Relaxed structures: IrSi on AlGaSb2(110)

The contact is strained to fit the semiconductor's face, in one or more orientations, and the learned potential PET-MAD chose the terminations. DFT then relaxed each cell, with the semiconductor's middle held.

A periodic cell with two interfaces (Al23Ga20Ir48Sb39Si40), relaxed in r2SCAN:
170
Lattice="0 6.1521 0 -13.0747 0 0 -2.5151 3.027 43.7005" pbc="T T T"
Sb -10.896 1.532 1.09
Sb -6.537 1.532 1.09
Sb -2.179 1.532 1.09
Ga -13.075 6.152 1.09
Ga -8.716 6.152 1.09
Ga -4.358 6.152 1.09
Al -10.896 3.076 3.269
Al -6.537 3.076 3.269
Al -2.179 3.076 3.269
Sb -13.075 4.62 3.269
Sb -8.716 4.62 3.269
Sb -4.358 4.62 3.269
Sb -10.896 1.532 5.448
Sb -6.537 1.532 5.448
Sb -2.179 1.532 5.448
Ga -13.075 6.152 5.448
Ga -8.716 6.152 5.448
Ga -4.358 6.152 5.448
Sb -8.681 4.557 7.509
Al -10.893 3.109 7.594
Sb -13.081 4.609 7.58
Sb -4.319 4.588 7.613
Al -6.508 3.044 7.664
Al -2.148 3.03 7.694
Ga -8.678 6.241 9.48
Ga -4.402 6.225 9.692
Sb -10.81 1.628 9.789
Ga -12.866 6.064 9.759
Sb -6.561 1.621 9.94
Sb -2.06 1.587 10.001
Sb -2.031 4.725 11.778
Sb -8.888 4.808 11.803
Sb -5.302 4.709 11.918
Ga -12.158 5.02 11.883
Al -10.575 1.832 12.52
Al -13.668 1.8 12.612
Al -3.579 1.763 12.717
Al -7.063 1.615 12.798
Ir -10.605 4.041 13.664
Ir -7.192 4.011 13.694
Ir -13.548 3.967 13.79
Ir -3.555 3.969 13.804
Ir -9.019 6.494 13.779
Ir -5.178 6.465 13.82
Ir -2.001 6.394 13.913
Ir -12.109 6.492 13.902
Si -8.874 2.582 14.605
Si -5.397 2.641 14.644
Si -12.004 2.495 14.829
Si -2.05 2.477 14.87
Si -7.135 5.775 15.402
Si -10.428 5.64 15.549
Si -3.721 5.699 15.644
Si -13.55 5.607 15.681
Ir -7.194 3.506 16.439
Ir -10.391 3.467 16.531
Ir -5.479 7.138 16.516
Ir -8.825 7.155 16.533
Ir -13.491 3.421 16.644
Ir -3.734 3.448 16.563
Ir -11.93 7.099 16.702
Ir -2.042 7.069 16.683
Si -5.487 4.856 17.443
Si -8.732 4.939 17.495
Si -2.124 4.812 17.674
Si -11.926 4.899 17.684
Si -7.114 1.838 18.197
Si -3.853 1.764 18.325
Si -10.286 1.85 18.369
Si -13.542 1.762 18.496
Ir -7.148 4.004 19.272
Ir -3.94 4.017 19.292
Ir -5.589 6.508 19.295
Ir -13.488 4.037 19.407
Ir -10.216 4.027 19.366
Ir -8.659 6.523 19.358
Ir -2.218 6.54 19.382
Ir -11.796 6.535 19.457
Si -5.525 2.558 20.282
Si -2.199 2.685 20.325
Si -8.659 2.536 20.384
Si -11.86 2.611 20.438
Si -7.095 5.614 21.1
Si -3.888 5.692 21.054
Si -10.224 5.631 21.205
Si -13.539 5.759 21.173
Ir -3.951 3.457 22.028
Ir -13.518 3.46 22.111
Ir -7.099 3.451 22.128
Ir -5.544 7.105 22.123
Ir -2.253 7.109 22.086
Ir -10.16 3.433 22.198
Ir -11.797 7.092 22.199
Ir -8.605 7.084 22.22
Si -2.203 4.834 22.994
Si -5.466 4.926 23.113
Si -11.89 4.843 23.175
Si -8.636 4.92 23.294
Si -13.621 1.732 23.826
Si -3.829 1.821 23.802
Si -7.025 1.871 23.987
Si -10.249 1.79 24.054
Ir -13.713 4.001 24.803
Ir -3.832 4.028 24.777
Ir -2.267 6.5 24.846
Ir -11.992 6.538 24.928
Ir -10.255 4.069 24.985
Ir -6.929 4.078 24.954
Ir -5.38 6.548 24.954
Ir -8.543 6.584 25.064
Si -2.204 2.535 25.81
Si -12.026 2.642 25.848
Si -5.327 2.567 25.937
Si -8.611 2.701 26.108
Si -13.681 5.564 26.609
Si -3.768 5.579 26.645
Si -6.883 5.643 26.88
Si -10.337 5.739 26.865
Ir -13.743 3.324 27.566
Ir -3.664 3.41 27.578
Ir -10.574 3.415 27.679
Ir -6.731 3.423 27.715
Ir -12.191 7.058 27.681
Ir -2.213 7.05 27.695
Ir -8.518 7.099 27.827
Ir -5.173 7.117 27.826
Al -8.68 4.692 28.713
Al -12.189 4.857 28.798
Ga -2.114 4.868 28.899
Al -5.168 4.914 28.975
Sb -10.443 7.799 29.562
Al -3.59 8.077 29.56
Sb -13.724 7.813 29.704
Sb -6.837 7.92 29.719
Sb -13.541 4.641 31.509
Sb -9.072 4.677 31.578
Ga -2.757 2.976 31.716
Sb -4.825 4.715 31.711
Ga -11.225 3.127 31.848
Ga -6.948 3.171 32.075
Al -13.47 6.1 33.795
Al -9.093 6.111 33.85
Al -4.722 6.177 33.928
Sb -11.29 7.635 33.915
Sb -2.535 7.689 33.925
Sb -6.93 7.64 34.054
Sb -13.432 4.59 36.032
Ga -11.273 3.033 36.086
Ga -2.518 3.044 36.099
Ga -6.91 3.086 36.145
Sb -9.103 4.577 36.053
Sb -4.704 4.569 36.067
Al -13.411 6.103 38.253
Al -9.052 6.103 38.253
Al -4.694 6.103 38.253
Sb -11.232 7.647 38.253
Sb -6.873 7.647 38.253
Sb -2.515 7.647 38.253
Ga -11.232 3.027 40.432
Ga -6.873 3.027 40.432
Ga -2.515 3.027 40.432
Sb -13.411 4.559 40.432
Sb -9.052 4.559 40.432
Sb -4.694 4.559 40.432
Al -13.411 6.103 42.611
Al -9.052 6.103 42.611
Al -4.694 6.103 42.611
Sb -11.232 7.647 42.611
Sb -6.873 7.647 42.611
Sb -2.515 7.647 42.611

A periodic cell with two interfaces (Al19Ga18Ir37Sb33Si34), relaxed in r2SCAN:
141
Lattice="0 6.1521 0 -13.0747 0 0 5.1634 -1.827 37.0485" pbc="T T T"
Ga -8.716 0 1.09
Ga -4.358 0 1.09
Ga 0 0 1.09
Sb -10.896 1.532 1.09
Sb -6.537 1.532 1.09
Sb -2.179 1.532 1.09
Al -10.896 3.076 3.269
Al -6.537 3.076 3.269
Al -2.179 3.076 3.269
Sb -8.716 4.62 3.269
Sb -4.358 4.62 3.269
Sb 0 4.62 3.269
Ga -8.716 0 5.448
Ga -4.358 0 5.448
Ga 0 0 5.448
Sb -10.896 1.532 5.448
Sb -6.537 1.532 5.448
Sb -2.179 1.532 5.448
Sb 0.011 4.523 7.495
Al -2.203 3.072 7.645
Sb -8.723 4.576 7.579
Al -10.886 3.004 7.702
Al -6.526 3.076 7.672
Sb -4.365 4.645 7.654
Ga -0.031 0.049 9.463
Ga -8.711 0.067 9.642
Ga -4.354 0.07 9.803
Sb -2.134 1.576 9.855
Sb -10.938 1.508 9.966
Sb -6.547 1.628 9.965
Sb 0.133 4.564 11.56
Sb -8.065 4.68 11.82
Sb -4.191 5.147 12.316
Ir -7.452 2.274 12.357
Al -1.166 2.289 12.361
Al -10.659 5.296 12.677
Al 1.644 1.801 12.779
Al -5.206 1.805 13.101
Si -2.515 0.617 13.543
Si -8.923 0.879 13.486
Ir -6.545 -0.28 13.735
Ir -0.023 0.021 13.726
Ir -9.714 3.175 13.926
Ir -3.179 2.975 13.958
Si -0.872 3.907 14.434
Si -7.3 3.681 14.482
Si 1.674 4.692 14.935
Si -4.847 4.596 14.968
Ir 0.882 2.474 15.255
Ir -8.863 -0.579 15.354
Ir -2.315 -0.666 15.47
Ir -5.565 2.352 15.525
Si -3.209 1.558 15.902
Si -9.745 1.653 15.864
Si -0.572 0.781 16.205
Si -7.156 0.733 16.304
Ir -1.494 2.983 16.721
Ir -4.719 -0.115 16.832
Ir 1.812 -0.023 16.757
Ir -8.016 3.033 16.803
Si 0.951 3.834 17.275
Si -5.616 3.85 17.396
Si -2.993 4.64 17.725
Si -9.532 4.726 17.706
Ir -0.578 -0.641 18.148
Ir -3.872 2.426 18.223
Ir -10.401 2.471 18.218
Ir -7.1 -0.615 18.271
Si -1.424 1.584 18.66
Si -7.989 1.617 18.758
Si -5.395 0.775 19.148
Si 1.157 0.75 19.087
Ir -2.959 -0.058 19.636
Ir 0.27 2.997 19.562
Ir -9.48 -0.074 19.674
Ir -6.255 3.006 19.686
Si -3.83 3.862 20.129
Si 2.721 3.833 20.168
Si -1.219 4.657 20.449
Si -7.804 4.675 20.593
Ir -2.104 2.462 20.994
Ir -5.36 -0.66 21.108
Ir 1.202 -0.624 21.057
Ir -8.597 2.426 21.154
Si 0.353 1.625 21.491
Si -6.245 1.577 21.586
Si -3.636 0.823 21.864
Si 2.886 0.79 21.991
Ir -1.258 -0.06 22.352
Ir -4.484 2.982 22.5
Ir 2.078 3.051 22.52
Ir -7.789 -0.062 22.564
Si -2.128 3.889 22.909
Si -8.751 3.896 23.068
Si -6.099 4.58 23.313
Si 0.45 4.674 23.33
Ir -3.737 -0.659 23.726
Ir -0.408 2.426 23.668
Ir -7.038 2.438 23.803
Ir 2.818 -0.607 23.974
Si -4.598 1.551 24.363
Si 1.889 1.603 24.377
Si -1.965 0.68 24.558
Si -8.532 0.796 24.861
Ir -6.275 0.057 25.107
Ir 0.274 0.057 25.186
Ir -2.735 2.85 25.152
Ir 3.512 2.926 25.529
Ga -0.47 3.942 25.819
Ga -7.303 4.086 25.794
Ga -4.499 4.635 25.923
Al 2.16 -1.089 26.353
Al -1.163 1.475 26.811
Al -6.032 0.999 27.311
Sb 1.405 2.484 27.399
Sb -3.898 2.662 27.583
Sb -8.232 2.449 27.777
Sb 2.997 -0.108 29.126
Sb -1.313 -0.123 29.213
Ga 0.885 4.393 29.423
Sb -5.775 -0.396 29.537
Ga -3.467 4.453 29.521
Ga -8.069 4.405 29.563
Al -5.732 1.249 31.601
Al -1.374 1.249 31.601
Al 2.984 1.249 31.601
Sb -7.911 2.793 31.601
Sb -3.553 2.793 31.601
Sb 0.805 2.793 31.601
Sb -5.732 -0.295 33.78
Sb -1.374 -0.295 33.78
Sb 2.984 -0.295 33.78
Ga -7.911 4.325 33.78
Ga -3.553 4.325 33.78
Ga 0.805 4.325 33.78
Al -5.732 1.249 35.959
Al -1.374 1.249 35.959
Al 2.984 1.249 35.959
Sb -7.911 2.793 35.959
Sb -3.553 2.793 35.959
Sb 0.805 2.793 35.959

A periodic cell with two interfaces (Al25Ga18Ir39Sb39Si32), relaxed in r2SCAN:
153
Lattice="0 6.1521 0 -13.0747 0 0 0.6754 -0.8698 41.004" pbc="T T T"
Ga -8.716 0 1.09
Ga -4.358 0 1.09
Ga 0 0 1.09
Sb -10.896 1.532 1.09
Sb -6.537 1.532 1.09
Sb -2.179 1.532 1.09
Al -10.896 3.076 3.269
Al -6.537 3.076 3.269
Al -2.179 3.076 3.269
Sb -8.716 4.62 3.269
Sb -4.358 4.62 3.269
Sb 0 4.62 3.269
Ga -8.716 0 5.448
Ga -4.358 0 5.448
Ga 0 0 5.448
Sb -10.896 1.532 5.448
Sb -6.537 1.532 5.448
Sb -2.179 1.532 5.448
Al -2.2 3.069 7.628
Al -6.508 3.191 7.555
Sb -8.793 4.542 7.569
Sb 0.003 4.584 7.587
Al -10.948 2.967 7.7
Sb -4.321 4.702 7.689
Ga -8.665 0.106 9.529
Ga -0.13 0.133 9.602
Sb -6.512 1.585 9.658
Ga -4.288 0.069 9.923
Sb -2.157 1.769 9.918
Sb -10.922 1.529 10.073
Sb -0.66 4.633 11.816
Sb -7.494 4.717 11.856
Al -7.35 1.671 12.164
Sb -4.053 2.97 12.367
Al -4.294 -0.142 12.454
Al -10.759 2.972 12.632
Al -10.747 0.057 12.763
Al -2.123 1.359 13.6
Ir -9.214 4.591 13.835
Ir -2.503 4.795 13.761
Ir -6.429 0.013 13.856
Ir 0.083 -0.03 13.888
Ir -9.122 1.55 13.906
Ir 0.03 3.117 13.859
Ir -6.426 3.225 13.905
Si -11.445 1.564 14.833
Si -4.778 4.712 14.784
Si -4.985 1.6 14.89
Si -11.419 4.594 14.872
Si -8.205 0.018 15.583
Si -8.187 3.09 15.585
Si -1.616 3.14 15.598
Si -1.581 -0.056 15.679
Ir -3.143 1.554 16.466
Ir -5.899 0.022 16.642
Ir -9.716 4.623 16.646
Ir -3.204 4.63 16.6
Ir -12.425 -0.004 16.672
Ir -9.747 1.556 16.684
Ir -12.423 3.087 16.661
Ir -5.899 3.096 16.666
Si -7.454 1.559 17.67
Si -0.891 1.553 17.666
Si -7.454 4.636 17.669
Si -0.885 4.612 17.703
Si -10.704 0.018 18.408
Si -4.186 0.014 18.372
Si -10.705 3.082 18.409
Si -4.18 3.096 18.372
Ir -6.46 0.016 19.415
Ir 0.082 0.018 19.424
Ir -9.155 1.55 19.447
Ir -2.652 1.554 19.35
Ir -6.456 3.104 19.431
Ir 0.087 3.078 19.434
Ir -9.173 4.628 19.429
Ir -2.633 4.63 19.393
Si -11.418 1.544 20.491
Si -4.905 1.559 20.459
Si -11.429 4.625 20.483
Si -4.895 4.637 20.464
Si -8.16 0.02 21.204
Si -1.613 0.011 21.184
Si -8.162 3.092 21.209
Si -1.626 3.094 21.188
Ir -12.391 0.003 22.169
Ir -5.864 0.022 22.174
Ir -9.684 1.555 22.23
Ir -3.15 1.552 22.176
Ir -12.412 3.078 22.199
Ir -5.871 3.105 22.19
Ir -9.685 4.634 22.221
Ir -3.159 4.636 22.188
Si -0.895 1.53 23.265
Si -7.413 1.554 23.296
Si -7.442 4.643 23.284
Si -0.887 4.617 23.271
Si -4.21 0.042 24.026
Si -4.243 3.134 24.009
Si -10.731 -0.006 24.071
Si -10.807 3.055 24.065
Ir 0.087 -0.016 24.923
Ir -6.466 0.004 24.961
Ir -9.183 1.573 25.012
Ir -2.699 1.635 24.993
Ir 0.033 3.03 24.988
Ir -6.493 3.115 24.978
Ir -9.237 4.539 25.008
Ir -2.644 4.648 25
Al -4.949 1.568 26.242
Al -11.437 1.476 26.255
Al -11.552 4.57 26.314
Sb -4.886 4.637 26.573
Al -8.395 -0.032 26.718
Al -1.616 0.133 26.667
Sb -8.25 3.127 27.028
Sb -1.68 3.12 27.017
Ga -12.06 4.874 28.84
Sb -10.459 0.875 28.91
Sb -5.688 1.11 28.991
Ga -7.883 -0.561 29.084
Sb -1.35 0.211 29.24
Ga -3.856 5.41 29.298
Al -1.475 2.163 31.112
Al -10.175 2.239 31.177
Sb -12.364 3.692 31.202
Sb -8.064 3.927 31.172
Al -5.911 2.339 31.303
Sb -3.679 3.709 31.288
Sb -10.206 0.681 33.36
Sb -5.872 0.667 33.382
Sb -1.479 0.697 33.36
Ga -12.396 5.279 33.35
Ga -8.052 5.315 33.422
Ga -3.643 5.326 33.402
Al -10.22 2.206 35.556
Al -5.862 2.206 35.556
Al -1.504 2.206 35.556
Sb -12.399 3.751 35.556
Sb -8.041 3.751 35.556
Sb -3.683 3.751 35.556
Sb -10.22 0.662 37.735
Sb -5.862 0.662 37.735
Sb -1.504 0.662 37.735
Ga -12.399 5.282 37.735
Ga -8.041 5.282 37.735
Ga -3.683 5.282 37.735
Al -10.22 2.206 39.914
Al -5.862 2.206 39.914
Al -1.504 2.206 39.914
Sb -12.399 3.751 39.914
Sb -8.041 3.751 39.914
Sb -3.683 3.751 39.914

A periodic cell with two interfaces (Al15Ga13Ir32Sb26Si30), relaxed in r2SCAN:
116
Lattice="0 6.1521 0 -8.7165 0 0 -0.5107 -1.4002 45.3116" pbc="T T T"
Ga -8.716 0 1.09
Ga -4.358 0 1.09
Sb -6.537 1.532 1.09
Sb -2.179 1.532 1.09
Al -6.537 3.076 3.269
Al -2.179 3.076 3.269
Sb -8.716 4.62 3.269
Sb -4.358 4.62 3.269
Ga -8.716 0 5.448
Ga -4.358 0 5.448
Sb -6.537 1.532 5.448
Sb -2.179 1.532 5.448
Sb -8.701 4.524 7.517
Al -2.216 3.098 7.643
Sb -4.377 4.672 7.649
Al -6.504 3.04 7.684
Ga -8.703 -0.037 9.554
Ga -4.303 0.084 9.832
Sb -6.583 1.51 9.947
Sb -2.076 1.577 9.852
Sb -3.698 4.403 11.674
Sb -0.836 5.04 11.885
Al -7.422 2.023 12.457
Al -1.96 2.014 12.601
Ir -0.231 0.492 13.908
Ir -0.164 3.502 13.937
Ir -4.397 2.041 14.027
Al -6.365 0.321 14.127
Ir -4.385 5.013 14.104
Si -6.321 3.572 14.218
Si -2.626 0.422 14.638
Si -2.555 3.562 14.726
Si -0.62 1.969 15.796
Si -0.594 5.103 15.773
Si -5.517 1.964 16.171
Si -5.544 5.084 16.26
Ir -7.416 3.504 16.437
Ir -7.427 0.476 16.477
Ir -3.022 1.98 16.526
Ir -3.021 5.083 16.565
Ir -5.106 0.466 18.205
Ir -0.716 1.999 18.233
Ir -5.113 3.522 18.189
Ir -0.707 5.064 18.226
Si -2.583 0.459 18.419
Si -2.593 3.53 18.412
Si -7.505 0.454 18.884
Si -7.505 3.528 18.866
Si -5.579 1.995 19.97
Si -5.572 5.066 19.961
Si -1.763 1.994 20.435
Si -1.757 5.065 20.432
Ir -3.626 0.451 20.633
Ir -3.637 3.533 20.632
Ir -7.982 1.996 20.669
Ir -7.978 5.062 20.665
Ir -1.317 0.453 22.356
Ir -5.683 1.99 22.388
Ir -1.325 3.529 22.354
Ir -5.685 5.068 22.389
Si -7.545 0.453 22.605
Si -7.545 3.529 22.604
Si -3.732 0.453 23.044
Si -3.738 3.529 23.053
Si -1.801 1.99 24.14
Si -1.796 5.068 24.139
Si -6.712 1.989 24.645
Si -6.716 5.069 24.645
Ir -8.595 0.458 24.815
Ir -4.211 1.982 24.809
Ir -8.602 3.526 24.802
Ir -4.205 5.075 24.806
Ir -6.281 0.445 26.515
Ir -1.922 1.987 26.543
Ir -6.296 3.533 26.487
Ir -1.903 5.077 26.538
Si -3.785 3.533 26.728
Si -3.774 0.451 26.777
Si -8.694 0.484 27.293
Si -8.673 3.513 27.255
Si -6.754 5.078 28.413
Al -6.795 1.96 28.509
Si -2.996 2.067 28.794
Si -2.932 4.989 28.786
Ir -4.821 3.571 28.914
Ir -4.782 0.411 28.98
Ir -0.475 5.047 29.026
Ir -0.565 2.04 29.061
Ga -1.922 0.475 30.527
Sb -8.429 3.554 31.06
Al -5.712 0.743 31.19
Sb -5.536 3.376 31.423
Sb -2.609 0.069 33.131
Sb -7.155 0.178 33.391
Ga -0.495 4.598 33.402
Ga -4.919 4.877 33.497
Al -2.631 1.632 35.383
Al -7.006 1.715 35.54
Sb -4.795 3.205 35.535
Sb -0.492 3.185 35.599
Sb -2.688 0.153 37.639
Sb -7.023 0.117 37.685
Ga -4.834 4.742 37.704
Ga -0.52 4.78 37.717
Al -7.048 1.676 39.864
Al -2.69 1.676 39.864
Sb -4.869 3.22 39.864
Sb -0.511 3.22 39.864
Sb -7.048 0.132 42.043
Sb -2.69 0.132 42.043
Ga -4.869 4.752 42.043
Ga -0.511 4.752 42.043
Al -7.048 1.676 44.222
Al -2.69 1.676 44.222
Sb -4.869 3.22 44.222
Sb -0.511 3.22 44.222
